Relaxed structures: amorphous Si69Y17P14 oxide

A learned potential made each cell by melting and quenching, and DFT then relaxed it at 0 K.

A cell of the glass, with its volume free (O66P5Si23Y5), relaxed in r2SCAN+rVV10:
99
Lattice="11.1814 0 0 0 11.1814 0 0 0 11.1814" pbc="T T T"
O 0.887 9.552 0.067
O 3.047 11.095 0.311
Si 4.436 0.684 0.377
P 10.613 1.081 0.363
O 6.924 2.174 0.474
O 5.828 6.444 0.667
O 10.405 2.525 0.843
Si 1.722 10.531 1.026
O 9.529 0.173 1.051
O 0.729 0.647 1.264
O 9.895 5.541 1.332
Si 5.976 7.924 1.254
O 4.545 8.446 1.832
O 5.118 0.843 1.855
Si 6.556 1.619 1.961
O 1.508 4.48 2.143
O 2.136 7.198 2.34
O 7.099 7.994 2.425
O 2.25 9.735 2.363
Si 9.141 0.065 2.672
O 7.621 0.643 2.656
Y 0.35 2.75 2.715
P 9.468 5.518 2.748
Si 3.163 8.413 2.675
O 6.423 2.987 2.796
O 7.927 5.192 2.862
O 9.141 9.623 2.918
O 2.314 1.36 3.026
Si 2.074 5.687 2.987
O 3.675 5.478 3.316
O 9.516 7.02 3.298
Si 8.382 8.264 3.358
O 10.185 0.918 3.573
O 10.236 4.539 3.587
Si 7.089 4.09 3.72
O 4.051 2.926 3.907
P 2.818 2.038 4.24
O 3.554 8.279 4.279
Si 4.322 4.483 4.357
O 5.88 4.831 4.493
O 1.35 5.868 4.458
O 1.646 2.911 4.759
O 8.039 3.368 4.763
O 7.983 8.312 4.935
O 3.313 1.133 5.401
Y 0.547 7.652 5.429
O 8.41 10.898 5.467
O 10.371 9.26 5.747
O 3.578 4.538 5.812
Si 3.976 8.365 5.845
Si 8.734 9.413 5.893
Y 10.314 0.671 5.957
O 10.305 2.979 6.024
O 10.327 6.088 6.107
O 4.872 9.673 6.103
Si 8.756 3.378 6.187
Y 0.91 4.445 6.231
O 4.68 7.101 6.639
O 2.505 8.588 6.578
O 1.128 0.716 6.807
Si 2.628 1.113 6.945
O 5.442 2.959 6.88
O 8.03 2.227 7.049
O 8.456 4.796 6.965
Si 4.066 3.744 7.164
O 1.403 6.49 7.244
O 6.178 0.442 7.257
P 9.685 5.665 7.45
O 2.826 2.71 7.463
O 8.388 9.088 7.51
Si 5.02 10.539 7.464
Si 6.541 1.964 7.588
O 3.629 0.148 7.785
Si 2.074 7.748 7.983
O 9.631 11.176 7.975
O 10.672 4.676 8.141
O 4.149 4.945 8.209
Si 4.6 6.519 8.202
O 9.301 6.707 8.419
P 8.987 10.018 8.629
O 1.115 8.778 8.735
O 5.445 9.51 8.658
O 3.373 7.371 8.859
O 6.487 2.258 9.147
O 5.891 6.584 9.15
O 7.776 10.398 9.526
O 9.896 9.246 9.603
Si 6.298 9.885 9.999
O 10.82 0.85 10.124
Si 0.194 8.666 10.082
Y 10.033 5.472 10.347
Si 5.88 2.758 10.546
O 5.636 4.324 10.509
O 7.96 5.522 10.488
Si 6.406 5.741 10.486
O 0.057 7.166 10.539
O 5.518 11.101 10.646
O 4.391 2.146 10.856
O 6.472 8.79 11.153

A cell of the glass, with its volume free (O65P4Si23Y6), relaxed in r2SCAN+rVV10:
98
Lattice="11.0188 0 0 0 11.0188 0 0 0 11.0188" pbc="T T T"
O 4.043 6.361 0.164
Si 8.051 7.623 0.385
Si 2 10.125 0.373
O 1.985 8.559 0.612
O 6.587 6.979 0.679
O 2.08 5.094 0.822
O 5.836 2.505 0.852
O 8.069 9.182 0.858
Y 1.016 3.146 0.978
O 9.312 6.816 1.029
Si 7.415 2.294 1.189
O 10.604 1.201 1.348
O 3.072 2.478 1.308
O 5.619 10.122 1.461
O 7.696 0.748 1.625
O 10.493 4.639 1.648
Si 4.529 2.825 1.804
Si 7.217 10.249 1.763
O 1.65 10.881 1.811
Y 2.513 7.005 1.935
P 10.038 5.974 2.116
O 4.65 4.42 2.172
P 0.359 0.489 2.409
O 7.877 3.295 2.398
O 0.151 6.86 2.644
O 0.93 1.771 3.202
O 4.983 2.032 3.176
O 8.903 5.757 3.165
O 4.568 6.847 3.174
O 7.34 9.734 3.288
O 10.764 10.481 3.329
Si 5.001 5.315 3.461
Si 7.975 4.359 3.602
O 2.382 8.372 3.653
O 6.569 5.164 3.848
Y 0.37 8.474 4.328
Y 4.404 8.807 4.347
O 4.394 10.929 4.263
P 4.559 1.399 4.541
Si 1.499 2.137 4.68
O 4.076 4.732 4.686
O 9.098 8.235 4.688
Si 7.95 9.347 4.705
O 3.077 1.962 4.753
O 1.121 3.692 4.954
O 8.661 4.093 4.998
O 0.035 6.201 5.372
O 5.434 1.825 5.63
O 6.601 8.81 5.619
O 0.724 1.115 5.651
Y 8.854 6.163 5.758
O 8.176 10.575 5.775
Si 0.873 4.955 5.923
Si 3.763 5.033 6.236
O 2.277 5.745 6.296
O 1.284 8.844 6.341
O 3.798 8.962 6.393
O 4.851 6.065 6.801
Si 7.093 9.897 6.833
P 2.548 9.377 7.106
Si 1.088 0.796 7.19
O 3.599 3.744 7.196
O 2.482 10.945 7.166
O 7.433 6.125 7.266
O 0.241 4.544 7.389
O 5.918 10.747 7.484
O 9.828 7.211 7.605
O 1.254 2.191 7.95
Si 6.051 5.735 7.884
O 10.959 10.928 7.865
Y 1.001 7.139 8.025
O 7.944 9.165 7.982
O 5.896 4.175 8.33
Si 0.206 3.313 8.522
Si 4.473 3.422 8.54
O 2.4 8.799 8.493
O 7.39 1.586 8.586
O 9.697 2.752 8.552
Si 9.018 8.149 8.62
Si 5.966 0.847 8.668
O 4.704 1.838 8.656
O 5.702 6.595 9.187
O 2.137 6.036 9.323
O 10.255 8.963 9.362
Si 10.635 10.542 9.411
Si 8.7 1.874 9.478
O 8.282 7.413 9.836
O 9.402 0.449 9.86
O 3.743 4.014 9.871
O 0.655 3.66 9.987
O 5.929 0.059 10.085
O 0.922 10.716 10.328
O 4.982 8.678 10.438
Si 2.935 5.298 10.473
Si 5.347 7.135 10.623
O 8.283 2.608 10.869
Si 4.954 10.177 10.986
O 3.453 10.724 11.003

A cell of the glass, with its volume free (O65P4Si23Y6), relaxed in r2SCAN+rVV10:
98
Lattice="11.1791 0 0 0 11.1791 0 0 0 11.1791" pbc="T T T"
Si 4.196 9.396 0.238
O 8.172 2.461 0.27
O 3.897 4.177 0.473
Si 8.601 3.991 0.632
Si 4.971 1.014 0.733
O 3.347 1.529 0.736
O 1.442 3.186 0.774
O 6.755 7.479 0.756
Y 0.429 7.804 0.818
O 10.185 3.983 0.936
O 4.998 10.611 1.025
O 1.008 5.815 1.101
Si 2.999 3.063 1.193
O 3.909 8.171 1.234
O 9.559 7.427 1.279
Si 0.472 4.359 1.438
O 0.766 0.383 1.637
O 5.713 1.989 1.72
Si 8.076 7.708 1.677
O 7.957 9.293 2.104
O 7.95 4.154 2.207
O 1.218 9.216 2.424
O 3.126 3.255 2.8
Y 5.056 7.238 2.835
P 0.872 10.626 2.811
O 4.98 4.964 2.904
O 7.499 6.744 2.941
O 0.545 4.116 3.062
O 7.108 0.165 3.235
Y 6.938 2.293 3.404
Si 8.132 5.307 3.379
P 7.229 9.865 3.361
O 5.983 9.099 3.62
O 10.667 10.553 3.559
P 4.209 3.93 3.7
O 9.674 5.623 3.675
O 1.92 0.078 3.834
O 5.063 2.833 4.284
Si 10.783 4.591 4.264
O 8.305 9.575 4.492
O 7.404 4.568 4.608
O 9.908 3.313 4.783
O 3.41 4.626 4.836
Si 9.594 10.506 4.805
O 4.614 6.969 4.885
O 9.088 0.867 4.968
Si 1.729 0.515 5.426
O 0.387 1.392 5.392
O 0.368 5.291 5.476
Si 10.087 1.966 5.635
Si 4.295 5.717 5.788
O 0.81 7.825 5.911
O 10.312 9.924 6.108
O 7.189 2.599 6.164
Si 7.036 4.27 6.219
O 1.692 10.287 6.195
O 5.524 4.814 6.332
O 2.693 1.438 6.354
Si 0.105 6.485 6.568
Si 0.531 9.248 6.587
O 3.42 6.087 7.084
O 9.835 6.829 7.056
O 9.811 2.111 7.19
O 7.359 0.025 7.257
O 7.94 4.844 7.345
Si 7.006 1.564 7.453
O 2.298 3.762 7.489
O 5.39 1.678 7.725
Si 2.261 2.193 7.74
O 0.969 6.04 7.878
Si 2.368 5.301 8.012
O 0.611 9.157 8.218
O 0.846 1.754 8.446
Si 10.512 2.483 8.62
O 7.663 2.16 8.845
O 9.431 9.443 8.838
Y 9.064 5.809 8.872
Y 7.334 9.798 8.898
O 3.188 1.742 9.017
O 10.429 4.009 8.963
Si 4.79 2.123 9.131
O 4.947 3.716 9.331
O 7.308 7.522 9.301
P 10.738 8.966 9.372
O 2.849 5.321 9.552
O 9.98 1.473 9.806
O 10.724 7.522 9.868
Si 8.353 1.461 10.173
Si 4.242 4.861 10.231
O 5.307 8.834 10.25
O 5.362 1.253 10.347
O 5.197 6.126 10.382
Si 6.163 7.403 10.408
O 7.821 11.167 10.424
O 0.122 9.789 10.554
Y 1.476 0.445 10.725
O 2.907 10.08 10.727
O 8.149 5.119 10.819

A cell of the glass, with its volume free (O69P5Si23Y7), relaxed in r2SCAN+rVV10:
104
Lattice="11.3813 0 0 0 11.3813 0 0 0 11.3813" pbc="T T T"
O 3.96 4.365 0.032
O 9.373 8.112 0.44
O 10.759 10.406 0.474
Si 10.824 8.78 0.634
O 10.473 3.814 0.67
O 7.458 9.774 0.749
Si 5.838 9.91 0.686
O 2.619 8.674 0.826
O 6.776 7.334 0.868
O 0.877 1.201 0.976
Si 7.983 8.271 1.242
O 8.413 0.995 1.272
Si 4.082 3.645 1.459
O 5.262 2.553 1.739
O 2.682 2.91 1.832
O 0.278 6.009 1.834
Si 10.513 4.762 1.976
O 5.107 9.807 2.045
Si 1.968 1.466 2.161
O 11.307 8.477 2.202
O 9.126 5.414 2.306
O 2.861 0.193 2.372
O 4.478 4.928 2.482
Si 8.453 0.86 2.841
O 8.314 8.221 2.832
Y 3.107 9.474 2.795
P 0.354 7.138 2.92
O 11.193 3.856 3.14
O 9.808 1.586 3.348
Si 5.715 2.24 3.305
O 1.796 7.362 3.366
O 7.031 1.349 3.457
O 8.564 10.737 3.461
O 1.148 1.707 3.616
O 6.476 6.185 3.61
P 5.495 5.063 3.678
O 6.271 3.736 3.77
Si 11.063 2.43 3.875
Si 8.122 9.325 4.012
O 10.862 6.806 4.092
O 4.479 1.84 4.215
Y 8.663 6.125 4.271
O 4.201 8.164 4.351
O 6.668 9.126 4.636
O 4.63 5.165 4.931
O 8.772 4.142 5.013
O 2.362 10.478 5.005
O 9.153 8.738 5.114
Y 2.855 6.649 5.258
Si 5.377 8.52 5.387
Y 2.894 1.241 5.479
O 10.875 2.581 5.47
Si 9.422 3.135 6.037
O 0.151 9.451 5.963
Si 1.743 9.641 6.245
Si 10.002 9.376 6.335
O 4.877 9.854 6.265
O 8.472 1.871 6.393
O 5.572 7.344 6.456
O 2.339 8.195 6.523
O 6.895 11.263 6.52
O 8.468 6.46 6.59
O 9.472 10.854 6.618
O 2.298 2.797 6.832
O 4.563 0.81 6.984
O 3.274 5.274 6.971
P 5.477 11.026 7.035
Y 5.464 5.354 7.147
Si 8.33 0.474 7.158
O 0.782 4.955 7.44
O 9.749 3.811 7.461
Si 2.242 4.19 7.595
O 9.737 8.394 7.625
O 1.89 10.64 7.572
P 8.96 7.054 7.872
Si 10.788 4.722 8.233
O 7.012 4.293 8.39
O 5.698 10.502 8.504
O 10.042 6.153 8.563
O 8.256 0.447 8.728
O 7.859 7.344 8.866
O 2.602 4.141 9.197
Si 2.067 10.455 9.171
O 4.697 5.787 9.286
O 2.273 8.895 9.538
O 11.119 3.937 9.608
O 3.454 11.158 9.68
P 7.152 3.81 9.827
Si 4.893 10.546 9.907
O 0.906 11.244 9.963
O 6.31 2.587 10.118
O 8.633 3.177 10.117
Si 3.415 5.196 10.117
Y 6.299 6.903 10.278
Si 10.196 3.135 10.645
O 2.538 6.472 10.61
Y 7.732 1.001 10.694
O 10.374 1.496 10.674
O 5.188 9.094 10.68
O 7.041 4.941 10.812
Si 2.033 7.995 10.897
O 0.394 8.011 10.99
O 5.694 11.337 11.119
Si 0.066 0.378 11.244

A cell of the glass, with its volume free (O66P5Si23Y5), relaxed in r2SCAN+rVV10:
99
Lattice="11.2642 0 0 0 11.2642 0 0 0 11.2642" pbc="T T T"
Si 10.873 6.977 0.031
O 2.852 9.59 0.221
O 0.95 7.678 0.366
O 3.317 5.396 0.529
Si 2.376 4.088 0.925
Si 1.933 10.725 0.888
O 7.802 7.025 1.173
O 10.263 6.131 1.286
Y 2.803 7.628 1.332
O 3.464 3.084 1.638
O 0.721 10.161 1.875
O 2.949 0.239 1.955
Si 8.818 6.052 1.99
O 8.508 4.462 2.073
O 1.46 4.699 2.151
O 5.623 0.719 2.538
O 4.304 8.47 2.703
O 7.958 2.095 3.033
Si 4.091 0.385 3.072
Si 4.08 3.211 3.122
O 5.69 3.3 3.182
O 1.723 7.404 3.218
Si 8.745 3.471 3.324
Si 6.42 1.845 3.412
Si 0.308 10.434 3.409
O 0.027 0.725 3.592
O 8.728 6.54 3.576
O 10.233 3.09 3.745
Si 1.746 4.415 3.727
O 3.811 1.782 3.939
O 3.386 4.438 3.926
O 1.454 2.848 4
O 10.191 9.711 4.015
P 4.475 8.888 4.131
O 4.238 10.457 4.16
Si 0.083 2.108 4.385
O 1.432 9.833 4.379
Si 1.783 8.247 4.547
O 8.219 4.343 4.64
O 5.773 8.498 4.724
O 0.943 5.195 4.851
O 6.369 1.486 5.012
P 8.495 5.848 4.97
O 3.35 8.329 5.085
O 8.553 11.21 5.058
P 9.356 9.898 5.31
O 8.52 8.706 5.561
O 9.871 5.96 5.67
O 0.766 7.648 5.678
O 7.409 6.361 5.817
Si 0.21 6.148 5.898
Si 7.231 0.442 5.965
O 0.015 1.883 5.984
O 2.511 0.902 6.437
O 6.363 10.502 6.449
Y 4.071 2.37 6.52
O 10.234 10.154 6.588
Y 6.592 8.356 6.732
O 4.54 4.535 6.779
Si 1.304 1.753 7.015
O 7.854 1.288 7.198
O 1.945 3.216 7.363
O 0.492 5.784 7.46
O 4.902 6.964 7.506
P 4.917 5.498 7.845
O 5.445 1.948 8.072
Si 10.004 9.541 8.15
O 9.661 3.873 8.231
O 10.589 8.037 8.151
O 6.378 5.132 8.378
O 8.382 9.494 8.429
O 0.684 1.395 8.529
Si 6.911 1.526 8.516
Si 0.508 7.007 8.6
O 1.954 7.576 8.787
O 5.779 9.234 8.792
O 2.207 10.516 8.826
Y 0.551 3.779 9.092
O 3.989 5.271 9.124
O 10.784 10.472 9.193
Y 3.538 8.944 9.324
Si 0.949 0.006 9.408
O 7.722 2.64 9.399
Si 7.079 9.924 9.425
O 6.969 0.252 9.514
P 9.022 3.469 9.538
Si 7.012 5.501 9.843
O 7.419 7.057 9.822
O 11.193 6.095 9.891
O 8.383 4.75 10.231
O 10.083 2.926 10.444
Si 4.373 5.84 10.635
O 4.305 7.416 10.772
O 1.668 3.58 10.896
O 5.845 5.21 10.931
O 9.669 8.006 10.884
O 7.425 9.359 10.93
O 1.189 0.35 11.004
Si 8.073 7.892 11.069
